Relaxed structures from a DFT study of Co substituting for Si at the coincidence interface of Si-terminated CoSi2(111) with N-terminated wurtzite AlN(000-1)

They can include metastable forms and reference structures, such as a clean host or a free molecule. Learned potentials proposed many of the starting structures, and made any amorphous part.

A periodic cell (Al52Co37N52Si71, net moment 2 μB), relaxed in r2SCAN with the first 53 atoms held:
212
Lattice="11.2757 0 0 -5.6379 9.765 0 -1.1469 0.1713 22.6088" pbc="T T T"
Co 1.336 0.037 0.411
Co 5.09 0.062 0.425
Co 3.143 3.246 0.444
Co -0.554 3.274 0.433
Co -2.417 6.636 0.377
Co 5.113 6.554 0.401
Co 3.284 9.759 0.373
Co 6.971 3.286 0.582
Si -0.534 5.492 1.172
Si 3.195 5.456 1.185
Si 1.358 8.713 1.197
Si 5.07 2.213 1.343
Si 8.859 2.172 1.307
Si 6.989 5.485 1.274
Si 5.119 8.709 1.316
Si -2.42 8.757 1.317
Si 1.305 2.182 1.351
N 0.176 6.709 19.482
N 4.488 2.232 19.63
N 7.559 2.936 19.614
N -0.649 3.712 19.625
N 2.351 4.533 19.625
N 5.415 5.24 19.62
N -2.798 5.924 19.609
N 3.19 7.514 19.621
N -2.012 8.928 19.637
N 0.988 9.7 19.614
N 9.715 0.719 19.677
N 1.488 1.466 19.693
N -5.023 8.213 19.681
Al 6.229 1.706 20.177
Al 4.09 4 20.186
Al 7.144 4.7 20.184
Al -1.04 5.482 20.207
Al 1.856 6.281 20.202
Al -0.272 8.388 20.196
Al 3.259 0.918 20.273
Al -1.973 2.517 20.271
Al 1.117 3.248 20.291
Al 4.889 6.96 20.266
Al -3.301 7.631 20.295
Al 2.716 9.279 20.291
Al 0.179 0.21 20.4
Si 0.177 4.501 22.486
Si -5.459 7.832 22.547
Si 2.111 7.807 22.468
Si -1.71 7.852 22.473
Si -1.66 1.294 22.553
Si 2.057 1.276 22.568
Si 5.848 1.311 22.583
Si 3.943 4.515 22.59
Si -3.594 4.557 22.588
Co 0.189 6.721 22.59
Si 1.343 6.541 2.711
Si -2.438 6.565 2.742
Si 5.085 6.552 2.748
Si 3.225 9.777 2.75
Si 1.324 0.029 2.787
Si 5.073 0.031 2.775
Si 3.193 3.248 2.799
Si 6.954 3.249 2.844
Si -0.543 3.25 2.773
Co -0.527 5.462 3.417
Co 3.199 5.455 3.452
Co 6.949 5.463 3.499
Co 1.331 8.693 3.46
Co 1.317 2.166 3.63
Co 5.061 2.155 3.628
Co 8.863 2.15 3.563
Co -2.447 8.724 3.585
Co 5.084 8.716 3.592
Si -2.405 4.364 4.178
Si 1.326 4.366 4.287
Si 5.05 4.353 4.307
Si -4.324 7.638 4.34
Si -0.55 7.624 4.255
Si 3.198 7.613 4.318
Si -0.551 1.091 4.433
Si 6.975 1.072 4.354
Si 3.174 1.094 4.471
Si 3.181 5.434 5.749
Si -0.535 5.468 5.71
Si 6.914 5.476 5.669
Si 8.862 2.13 5.823
Si 1.335 8.677 5.771
Si 1.321 2.142 5.925
Si 5.039 2.118 5.901
Si -2.486 8.725 5.878
Si 5.061 8.731 5.895
Co -2.456 4.382 6.425
Co -0.538 7.619 6.537
Co 5.057 4.327 6.626
Co 1.322 4.405 6.587
Co 3.149 7.586 6.616
Co -4.361 7.595 6.691
Co 7.032 1.019 6.753
Co -0.593 1.107 6.875
Co 3.147 1.052 6.93
Si 6.97 3.212 7.028
Si -0.573 3.374 7.139
Si -2.385 6.526 7.134
Si 4.985 6.498 7.198
Si 3.143 3.305 7.288
Si -0.543 9.735 7.28
Si 1.258 6.545 7.421
Si 3.209 9.604 7.571
Si -4.379 9.722 7.662
Co 7.015 5.301 7.902
Si -2.393 4.21 8.765
Si -0.74 7.477 8.832
Si 1.311 4.429 8.859
Si 3.176 7.21 8.905
Si 6.957 0.68 8.994
Si -4.564 7.523 8.954
Si -0.747 0.863 9.131
Co 7.008 2.998 9.254
Co -0.555 3.128 9.328
Co 5.108 5.855 9.312
Co 3.543 2.478 9.351
Co -2.636 6.353 9.365
Co -0.993 9.754 9.455
Co 1.18 6.524 9.827
Co 3.048 9.279 10.095
Si 8.867 2.188 10.296
Si 6.966 4.974 10.323
Si -0.809 5.377 10.287
Co -4.933 9.476 10.319
Si 5.524 1.871 10.439
Si 1.317 2.54 10.369
Si 4.281 4.173 10.438
Si 4.894 7.655 10.544
Si -2.908 8.18 10.502
Si 0.525 8.562 10.513
Si 2.879 0.774 10.58
N 9.168 2.427 12.09
N 1.127 3.116 12.116
N -1.033 5.422 12.115
N 6.091 1.774 12.189
N 4.107 4.072 12.226
N 7.098 4.835 12.155
N 1.943 6.238 12.16
N -0.088 8.527 12.236
N 2.783 9.282 12.227
N 0.229 0.227 12.307
N 4.957 7.143 12.264
N -3.121 7.817 12.275
N 3.204 0.973 12.364
Al -0.67 3.632 12.621
Al 9.752 0.678 12.731
Al 7.467 3.028 12.699
Al 2.319 4.527 12.702
Al -2.771 6.003 12.678
Al 0.273 6.71 12.72
Al 5.374 5.368 12.778
Al 3.147 7.533 12.754
Al -4.934 8.312 12.838
Al 1.126 9.837 12.831
Al 1.469 1.427 12.91
Al 4.428 2.299 12.885
Al -1.83 9.036 12.875
N 7.54 2.997 14.609
N -0.672 3.693 14.554
N 2.344 4.473 14.625
N -2.827 5.98 14.598
N 0.183 6.736 14.635
N 9.743 0.738 14.658
N 4.504 2.265 14.738
N 5.389 5.272 14.664
N 3.222 7.507 14.672
N -4.973 8.238 14.72
N -1.934 9.004 14.731
N 1.064 9.79 14.702
N 1.494 1.48 14.764
Al -1.983 2.477 15.215
Al 7.134 4.754 15.223
Al -1.103 5.452 15.179
Al 1.93 6.238 15.203
Al 0.184 0.225 15.293
Al 3.224 0.98 15.322
Al 6.254 1.763 15.281
Al 1.05 3.237 15.258
Al 4.073 4.027 15.271
Al 4.959 7.022 15.267
Al -3.246 7.723 15.265
Al -0.209 8.489 15.261
Al 2.807 9.263 15.253
N -1.977 2.476 17.125
N 7.132 4.727 17.126
N -1.11 5.447 17.074
N 1.934 6.238 17.097
N -0.247 8.483 17.132
N 0.184 0.22 17.189
N 3.217 0.964 17.2
N 6.249 1.736 17.166
N 1.06 3.232 17.154
N 4.085 4.002 17.161
N 4.956 7 17.162
N -3.277 7.711 17.157
N 2.788 9.256 17.151
Al 0.187 6.715 17.629
Al 4.506 2.237 17.74
Al 7.571 2.971 17.722
Al -0.672 3.719 17.726
Al 2.344 4.506 17.73
Al 5.402 5.251 17.726
Al -2.821 5.961 17.714
Al 3.212 7.502 17.721
Al -1.984 8.962 17.743
Al 1.044 9.728 17.724
Al 9.728 0.725 17.77
Al 1.478 1.473 17.782
Al -5.011 8.235 17.775

A periodic cell (Al52Co36N52Si72), relaxed in r2SCAN with the first 53 atoms held:
212
Lattice="11.2757 0 0 -5.6379 9.765 0 -1.1469 0.1713 22.6088" pbc="T T T"
Co 1.336 0.037 0.411
Co 5.09 0.062 0.425
Co 3.143 3.246 0.444
Co -0.554 3.274 0.433
Co -2.417 6.636 0.377
Co 5.113 6.554 0.401
Co 3.284 9.759 0.373
Co 6.971 3.286 0.582
Si -0.534 5.492 1.172
Si 3.195 5.456 1.185
Si 1.358 8.713 1.197
Si 5.07 2.213 1.343
Si 8.859 2.172 1.307
Si 6.989 5.485 1.274
Si 5.119 8.709 1.316
Si -2.42 8.757 1.317
Si 1.305 2.182 1.351
N 0.176 6.709 19.482
N 4.488 2.232 19.63
N 7.559 2.936 19.614
N -0.649 3.712 19.625
N 2.351 4.533 19.625
N 5.415 5.24 19.62
N -2.798 5.924 19.609
N 3.19 7.514 19.621
N -2.012 8.928 19.637
N 0.988 9.7 19.614
N 9.715 0.719 19.677
N 1.488 1.466 19.693
N -5.023 8.213 19.681
Al 6.229 1.706 20.177
Al 4.09 4 20.186
Al 7.144 4.7 20.184
Al -1.04 5.482 20.207
Al 1.856 6.281 20.202
Al -0.272 8.388 20.196
Al 3.259 0.918 20.273
Al -1.973 2.517 20.271
Al 1.117 3.248 20.291
Al 4.889 6.96 20.266
Al -3.301 7.631 20.295
Al 2.716 9.279 20.291
Al 0.179 0.21 20.4
Si 0.177 4.501 22.486
Si -5.459 7.832 22.547
Si 2.111 7.807 22.468
Si -1.71 7.852 22.473
Si -1.66 1.294 22.553
Si 2.057 1.276 22.568
Si 5.848 1.311 22.583
Si 3.943 4.515 22.59
Si -3.594 4.557 22.588
Co 0.189 6.721 22.59
Si 8.85 0.029 2.748
Si 1.339 6.522 2.718
Si -2.436 6.575 2.741
Si 5.081 6.565 2.748
Si 1.321 0.045 2.783
Si 5.085 0.046 2.771
Si -0.551 3.262 2.771
Si 3.192 3.259 2.798
Si 6.958 3.272 2.845
Co -0.55 5.458 3.438
Co 1.331 8.672 3.431
Co 3.212 5.454 3.469
Co 6.95 5.486 3.505
Co 1.309 2.175 3.623
Co 5.069 2.186 3.624
Co 8.856 2.179 3.579
Co -2.43 8.746 3.563
Co 5.061 8.739 3.584
Si -2.434 4.375 4.237
Si -0.556 7.626 4.245
Si 6.971 1.05 4.308
Si 1.321 4.375 4.28
Si 5.078 4.366 4.326
Si 3.194 7.614 4.315
Si -4.322 7.69 4.279
Si -0.558 1.119 4.422
Si 3.179 1.127 4.441
Si -0.576 5.453 5.733
Si 6.916 5.6 5.673
Si 1.312 8.597 5.729
Si 8.842 2.142 5.835
Si 3.196 5.435 5.767
Si -2.466 8.788 5.839
Si 5.067 2.132 5.883
Si 1.31 2.154 5.92
Si 4.997 8.807 5.879
Co -0.561 7.597 6.53
Co 7.02 0.897 6.628
Co -2.572 4.427 6.562
Co 1.316 4.403 6.562
Co 3.137 7.576 6.63
Co -4.383 7.766 6.592
Co 5.171 4.37 6.707
Co -0.628 1.144 6.916
Co 3.18 1.106 6.873
Si -2.456 6.636 7.081
Si 6.981 2.972 7.161
Si -0.585 3.399 7.164
Si 5.002 6.606 7.179
Si 3.174 3.333 7.253
Si -0.559 9.718 7.266
Si 1.239 6.514 7.426
Si 1.286 0.069 7.622
Si 3.17 9.589 7.6
Si 6.889 5.108 8.064
Si -0.777 7.416 8.827
Si 6.885 0.73 8.92
Si -2.378 4.06 8.877
Si 1.412 4.312 8.861
Si 3.137 7.219 8.934
Si -4.561 7.646 8.867
Si -0.778 0.785 9.167
Co 3.317 2.552 9.344
Co -0.554 3.034 9.329
Co 5.191 5.858 9.296
Co -2.736 6.25 9.289
Co 6.96 3.034 9.406
Co -1.012 9.684 9.456
Co 1.143 6.461 9.786
Co 2.956 9.338 10.092
Si 8.836 2.089 10.346
Si -0.798 5.314 10.27
Co -4.857 9.501 10.296
Si 5.45 1.804 10.439
Si 1.265 2.475 10.41
Si 4.369 4.091 10.407
Si -2.875 8.146 10.45
Si 6.996 4.98 10.475
Si 4.915 7.706 10.504
Si 0.551 8.53 10.485
Si 2.914 0.767 10.591
N 9.169 2.395 12.122
N 1.12 3.086 12.141
N -1.042 5.393 12.098
N 6.08 1.724 12.198
N 4.137 4.047 12.212
N 1.95 6.208 12.152
N 4.966 7.14 12.225
N -3.099 7.784 12.235
N -0.077 8.488 12.218
N 2.786 9.263 12.209
N 0.242 0.21 12.297
N 7.105 4.829 12.252
N 3.218 0.952 12.376
Al -0.674 3.607 12.634
Al 9.761 0.649 12.739
Al 7.457 2.987 12.71
Al 2.338 4.495 12.679
Al -2.75 5.993 12.721
Al 0.279 6.678 12.707
Al 3.154 7.511 12.731
Al 5.358 5.365 12.796
Al -4.916 8.292 12.814
Al 1.124 9.8 12.823
Al 1.481 1.401 12.923
Al 4.439 2.28 12.902
Al -1.815 9.006 12.859
N 7.539 2.977 14.62
N -0.672 3.68 14.563
N 2.353 4.454 14.614
N -2.815 5.971 14.621
N 0.188 6.714 14.626
N 9.749 0.715 14.661
N 5.385 5.265 14.674
N 3.229 7.493 14.655
N -4.963 8.221 14.704
N -1.93 8.984 14.72
N 1.068 9.767 14.699
N 1.5 1.461 14.772
N 4.508 2.251 14.751
Al -1.981 2.459 15.217
Al 7.135 4.739 15.223
Al -1.093 5.437 15.192
Al 1.938 6.22 15.191
Al 0.19 0.206 15.294
Al 3.231 0.961 15.322
Al 6.257 1.74 15.285
Al 1.056 3.223 15.255
Al 4.074 4.014 15.277
Al 4.962 7.015 15.267
Al -3.241 7.713 15.272
Al -0.205 8.468 15.256
Al 2.809 9.243 15.252
N -1.974 2.465 17.126
N 7.134 4.719 17.126
N -1.105 5.438 17.082
N 1.938 6.23 17.089
N -0.245 8.473 17.129
N 2.789 9.246 17.149
N 0.186 0.209 17.189
N 3.22 0.953 17.2
N 6.252 1.724 17.169
N 1.064 3.224 17.153
N 4.087 3.995 17.165
N 4.958 6.996 17.161
N -3.276 7.705 17.161
Al 0.192 6.707 17.63
Al 4.508 2.229 17.74
Al 7.572 2.963 17.722
Al -0.669 3.71 17.727
Al 2.345 4.499 17.73
Al 5.403 5.245 17.725
Al -2.819 5.954 17.715
Al 3.213 7.494 17.721
Al -1.981 8.954 17.745
Al 1.046 9.718 17.724
Al 9.73 0.715 17.77
Al 1.481 1.465 17.781
Al -5.01 8.228 17.778

A periodic cell (Al52Co37N52Si71, net moment 1.1 μB), relaxed in r2SCAN with the first 53 atoms held:
212
Lattice="11.2757 0 0 -5.6379 9.765 0 -1.1469 0.1713 22.6088" pbc="T T T"
Co 1.336 0.037 0.411
Co 5.09 0.062 0.425
Co 3.143 3.246 0.444
Co -0.554 3.274 0.433
Co -2.417 6.636 0.377
Co 5.113 6.554 0.401
Co 3.284 9.759 0.373
Co 6.971 3.286 0.582
Si -0.534 5.492 1.172
Si 3.195 5.456 1.185
Si 1.358 8.713 1.197
Si 5.07 2.213 1.343
Si 8.859 2.172 1.307
Si 6.989 5.485 1.274
Si 5.119 8.709 1.316
Si -2.42 8.757 1.317
Si 1.305 2.182 1.351
N 0.176 6.709 19.482
N 4.488 2.232 19.63
N 7.559 2.936 19.614
N -0.649 3.712 19.625
N 2.351 4.533 19.625
N 5.415 5.24 19.62
N -2.798 5.924 19.609
N 3.19 7.514 19.621
N -2.012 8.928 19.637
N 0.988 9.7 19.614
N 9.715 0.719 19.677
N 1.488 1.466 19.693
N -5.023 8.213 19.681
Al 6.229 1.706 20.177
Al 4.09 4 20.186
Al 7.144 4.7 20.184
Al -1.04 5.482 20.207
Al 1.856 6.281 20.202
Al -0.272 8.388 20.196
Al 3.259 0.918 20.273
Al -1.973 2.517 20.271
Al 1.117 3.248 20.291
Al 4.889 6.96 20.266
Al -3.301 7.631 20.295
Al 2.716 9.279 20.291
Al 0.179 0.21 20.4
Si 0.177 4.501 22.486
Si -5.459 7.832 22.547
Si 2.111 7.807 22.468
Si -1.71 7.852 22.473
Si -1.66 1.294 22.553
Si 2.057 1.276 22.568
Si 5.848 1.311 22.583
Si 3.943 4.515 22.59
Si -3.594 4.557 22.588
Co 0.189 6.721 22.59
Si 1.37 6.52 2.714
Si -0.512 3.222 2.783
Si 3.222 3.217 2.804
Si 6.999 3.234 2.849
Si -2.387 6.531 2.752
Si 5.118 6.511 2.758
Si -4.28 9.756 2.792
Si -0.528 9.77 2.773
Si 3.262 9.752 2.753
Co -0.469 5.421 3.454
Co 3.209 5.415 3.47
Co 7.006 5.44 3.52
Co 1.37 8.671 3.467
Co 1.355 2.126 3.623
Co 5.105 2.132 3.623
Co 8.9 2.122 3.568
Co -2.398 8.686 3.584
Co 5.122 8.665 3.59
Si -2.364 4.332 4.218
Si 1.374 4.295 4.346
Si 5.111 4.345 4.271
Si -0.498 7.583 4.282
Si 3.23 7.576 4.322
Si -0.518 1.041 4.42
Si 7.023 1.044 4.358
Si -4.271 7.593 4.356
Si 3.231 1.051 4.457
Si 8.938 2.064 5.834
Si -0.413 5.353 5.772
Si 3.218 5.378 5.775
Si 7.05 5.411 5.76
Si 1.405 8.649 5.786
Si 1.363 2.047 5.886
Si 5.151 2.076 5.876
Si -2.364 8.652 5.864
Si 5.119 8.657 5.883
Co -2.314 4.289 6.478
Co 5.169 4.355 6.571
Co -0.421 7.517 6.566
Co 3.199 7.513 6.626
Co 1.433 4.208 6.74
Co -4.219 7.555 6.722
Co -0.53 1.009 6.824
Co 7.089 1.013 6.759
Co 3.236 0.984 6.887
Si 7.095 3.239 7.085
Si -2.301 6.43 7.103
Si 5.101 6.499 7.147
Si 3.342 3.202 7.221
Si -0.463 9.667 7.286
Si -0.516 3.231 7.356
Si 1.329 6.376 7.501
Si 3.254 9.562 7.568
Si -4.316 9.613 7.661
Co 1.322 2.01 8.35
Si 5.372 3.726 8.737
Si -2.306 4.207 8.769
Si -0.729 7.417 8.833
Si 3.186 7.139 8.89
Si 6.974 0.517 9.003
Si -4.619 7.526 8.987
Si -0.693 1.039 9.098
Si 1.728 4.207 9.074
Co 3.607 2.479 9.309
Co 7.281 2.751 9.266
Co 5.124 5.87 9.278
Co -2.697 6.341 9.297
Co -1.062 9.675 9.433
Co -0.324 3.391 9.639
Co 1.213 6.422 9.995
Co -4.908 9.509 10.145
Si 7.026 4.897 10.226
Co 2.743 8.926 10.193
Si 5.55 1.82 10.344
Si 9.099 2.375 10.403
Si 3.762 4.43 10.382
Si -0.9 5.459 10.403
Si -2.901 8.237 10.43
Si 2.748 0.864 10.473
Si 4.828 7.755 10.522
Si 0.47 8.526 10.544
N 6.013 1.825 12.127
N 3.945 4.178 12.147
N 7.037 4.844 12.07
N 0.175 0.286 12.19
N 9.156 2.481 12.176
N -1.159 5.53 12.188
N 1.843 6.309 12.195
N 4.921 7.188 12.227
N -3.186 7.871 12.204
N -0.173 8.572 12.243
N 2.724 9.322 12.239
N 3.078 1.058 12.26
N 0.948 3.284 12.275
Al 9.721 0.711 12.731
Al 7.407 3.05 12.671
Al -0.736 3.737 12.736
Al 5.303 5.397 12.701
Al -2.885 6.07 12.693
Al 6.695 0.117 12.813
Al 1.339 1.581 12.797
Al 4.318 2.375 12.772
Al 2.159 4.573 12.75
Al 0.179 6.777 12.786
Al 3.101 7.572 12.751
Al -4.98 8.39 12.784
Al -1.931 9.122 12.823
N 7.475 3.033 14.587
N -0.774 3.766 14.648
N 5.339 5.302 14.607
N -2.908 6.035 14.6
N 9.698 0.772 14.651
N 1.429 1.52 14.711
N 4.438 2.315 14.656
N 2.296 4.538 14.668
N 0.125 6.785 14.679
N 3.178 7.544 14.667
N -5.025 8.29 14.677
N -1.997 9.06 14.688
N 1.009 9.835 14.687
Al 6.181 1.806 15.249
Al -2.049 2.511 15.223
Al 0.989 3.276 15.224
Al 4.024 4.066 15.246
Al 7.072 4.786 15.209
Al -1.179 5.511 15.213
Al 1.885 6.285 15.226
Al 4.921 7.054 15.234
Al 2.759 9.299 15.24
Al 0.147 0.272 15.275
Al 3.154 1.039 15.274
Al -3.307 7.782 15.25
Al -0.274 8.547 15.251
N 6.211 1.761 17.146
N -2.017 2.491 17.133
N 1.029 3.253 17.146
N 4.063 4.022 17.148
N 7.1 4.749 17.117
N -1.15 5.485 17.099
N 1.905 6.269 17.114
N 4.934 7.019 17.142
N -3.31 7.744 17.147
N -0.284 8.518 17.127
N 2.756 9.279 17.144
N 0.155 0.242 17.18
N 3.185 0.996 17.171
Al 0.157 6.747 17.629
Al 4.475 2.258 17.731
Al 7.536 2.99 17.716
Al -0.701 3.74 17.714
Al 2.316 4.523 17.716
Al 5.375 5.27 17.719
Al -2.856 5.989 17.713
Al 3.191 7.524 17.715
Al -2.016 8.994 17.734
Al 1.015 9.753 17.714
Al 9.701 0.743 17.764
Al 1.45 1.499 17.77
Al -5.04 8.258 17.767

A periodic cell (Al52Co36N52Si72), relaxed in r2SCAN with the first 53 atoms held:
212
Lattice="11.2757 0 0 -5.6379 9.765 0 -1.1469 0.1713 22.6088" pbc="T T T"
Co 1.336 0.037 0.411
Co 5.09 0.062 0.425
Co 3.143 3.246 0.444
Co -0.554 3.274 0.433
Co -2.417 6.636 0.377
Co 5.113 6.554 0.401
Co 3.284 9.759 0.373
Co 6.971 3.286 0.582
Si -0.534 5.492 1.172
Si 3.195 5.456 1.185
Si 1.358 8.713 1.197
Si 5.07 2.213 1.343
Si 8.859 2.172 1.307
Si 6.989 5.485 1.274
Si 5.119 8.709 1.316
Si -2.42 8.757 1.317
Si 1.305 2.182 1.351
N 0.176 6.709 19.482
N 4.488 2.232 19.63
N 7.559 2.936 19.614
N -0.649 3.712 19.625
N 2.351 4.533 19.625
N 5.415 5.24 19.62
N -2.798 5.924 19.609
N 3.19 7.514 19.621
N -2.012 8.928 19.637
N 0.988 9.7 19.614
N 9.715 0.719 19.677
N 1.488 1.466 19.693
N -5.023 8.213 19.681
Al 6.229 1.706 20.177
Al 4.09 4 20.186
Al 7.144 4.7 20.184
Al -1.04 5.482 20.207
Al 1.856 6.281 20.202
Al -0.272 8.388 20.196
Al 3.259 0.918 20.273
Al -1.973 2.517 20.271
Al 1.117 3.248 20.291
Al 4.889 6.96 20.266
Al -3.301 7.631 20.295
Al 2.716 9.279 20.291
Al 0.179 0.21 20.4
Si 0.177 4.501 22.486
Si -5.459 7.832 22.547
Si 2.111 7.807 22.468
Si -1.71 7.852 22.473
Si -1.66 1.294 22.553
Si 2.057 1.276 22.568
Si 5.848 1.311 22.583
Si 3.943 4.515 22.59
Si -3.594 4.557 22.588
Co 0.189 6.721 22.59
Si 1.343 6.553 2.719
Si 1.336 0.031 2.79
Si 5.088 0.039 2.772
Si 8.865 0.021 2.752
Si -0.539 3.268 2.777
Si 3.197 3.256 2.798
Si 5.097 6.55 2.755
Si -2.419 6.57 2.754
Si 6.972 3.257 2.852
Co -0.511 5.473 3.449
Co 3.194 5.46 3.445
Co 6.975 5.465 3.51
Co 1.334 8.707 3.474
Co 1.32 2.173 3.63
Co 5.068 2.164 3.639
Co 8.877 2.16 3.58
Co -2.42 8.735 3.597
Co 5.089 8.722 3.583
Si -2.4 4.377 4.223
Si 1.339 4.369 4.323
Si 5.08 4.385 4.275
Si -4.306 7.628 4.311
Si -0.536 7.633 4.313
Si 3.199 7.617 4.31
Si -0.544 1.091 4.442
Si 6.989 1.087 4.371
Si 3.181 1.103 4.471
Si 3.196 5.452 5.735
Si 8.889 2.146 5.841
Si -0.49 5.486 5.752
Si 6.974 5.471 5.757
Si 1.343 8.701 5.794
Si 1.317 2.162 5.897
Si 5.075 2.152 5.897
Si -2.444 8.74 5.896
Si 5.055 8.734 5.872
Co -2.388 4.402 6.49
Co 5.086 4.39 6.59
Co -4.321 7.623 6.611
Co -0.512 7.636 6.638
Co 3.163 7.584 6.606
Co 1.37 4.391 6.659
Co 7.048 1.087 6.78
Co -0.578 1.079 6.932
Co 3.081 1.077 6.991
Si 7.03 3.317 7.087
Si 5.062 6.545 7.139
Si -0.543 3.348 7.161
Si -2.428 6.543 7.155
Si 3.227 3.307 7.272
Si -0.536 9.801 7.295
Si 1.31 6.483 7.472
Si 3.191 9.597 7.54
Si -4.4 9.573 7.638
Si 5.293 3.716 8.76
Si -2.331 4.065 8.781
Si 3.219 7.205 8.853
Si -4.472 7.298 8.906
Si -0.621 7.286 8.915
Si 6.955 0.489 9.007
Si 1.476 4.218 9.018
Si 1.473 1.663 9.19
Co 7.212 2.707 9.23
Co 5.059 5.854 9.246
Si 10.408 0.595 9.26
Co 3.602 2.368 9.322
Co -0.389 2.955 9.31
Co -2.508 6.191 9.355
Co -0.917 9.549 9.461
Co 1.446 6.334 10.094
Co 2.895 9.029 10.143
Co -4.727 9.361 10.103
Si 7.025 4.868 10.178
Si -0.653 5.18 10.312
Si 5.55 1.774 10.37
Si 9.018 2.141 10.363
Si 3.615 4.397 10.355
Si 4.941 7.724 10.483
Si -2.842 8.076 10.463
Si 3.017 0.675 10.614
Si 0.644 8.428 10.555
N 7.071 4.781 12.035
N 6.052 1.763 12.137
N 9.195 2.403 12.127
N 3.971 4.11 12.128
N -1.042 5.379 12.102
N 0.251 0.196 12.209
N 1.913 6.236 12.197
N 4.972 7.136 12.194
N -3.097 7.75 12.238
N -0.081 8.481 12.235
N 2.779 9.265 12.231
N 3.183 0.937 12.351
N 1.05 3.187 12.381
Al -2.791 5.942 12.649
Al 9.784 0.644 12.721
Al 7.455 2.992 12.651
Al -0.662 3.617 12.735
Al 5.335 5.333 12.667
Al 3.163 7.517 12.743
Al 1.42 1.48 12.831
Al 4.372 2.328 12.8
Al 2.226 4.502 12.797
Al 0.235 6.678 12.768
Al -4.91 8.298 12.787
Al 1.109 9.821 12.818
Al -1.837 8.994 12.864
N 9.745 0.72 14.645
N 7.516 2.978 14.573
N -0.737 3.7 14.646
N 5.379 5.25 14.587
N -2.848 5.957 14.572
N 1.483 1.443 14.738
N 4.48 2.269 14.677
N 2.346 4.498 14.7
N 0.166 6.719 14.664
N 3.22 7.497 14.66
N -4.978 8.222 14.68
N -1.942 8.984 14.716
N 1.051 9.782 14.689
Al -2.013 2.456 15.222
Al 1.034 3.215 15.206
Al 7.112 4.733 15.192
Al -1.135 5.444 15.213
Al 1.926 6.242 15.234
Al 4.96 6.999 15.23
Al -3.26 7.707 15.245
Al 2.803 9.253 15.239
Al 0.189 0.208 15.278
Al 3.205 0.975 15.285
Al 6.223 1.759 15.25
Al 4.07 4.023 15.259
Al -0.221 8.483 15.261
N 6.236 1.731 17.146
N -1.996 2.459 17.133
N 1.052 3.22 17.141
N 7.122 4.719 17.107
N -1.125 5.452 17.098
N 1.927 6.245 17.119
N 4.954 6.988 17.14
N -3.285 7.705 17.145
N -0.254 8.483 17.132
N 2.781 9.25 17.142
N 0.177 0.207 17.183
N 3.214 0.961 17.18
N 4.089 3.995 17.157
Al 0.178 6.716 17.633
Al 4.498 2.231 17.733
Al 7.557 2.964 17.715
Al -0.677 3.709 17.712
Al 2.335 4.495 17.713
Al 5.397 5.244 17.72
Al -2.835 5.957 17.712
Al 3.212 7.498 17.717
Al -1.994 8.961 17.732
Al 1.038 9.727 17.715
Al 9.723 0.716 17.765
Al 1.473 1.47 17.766
Al -5.018 8.226 17.765
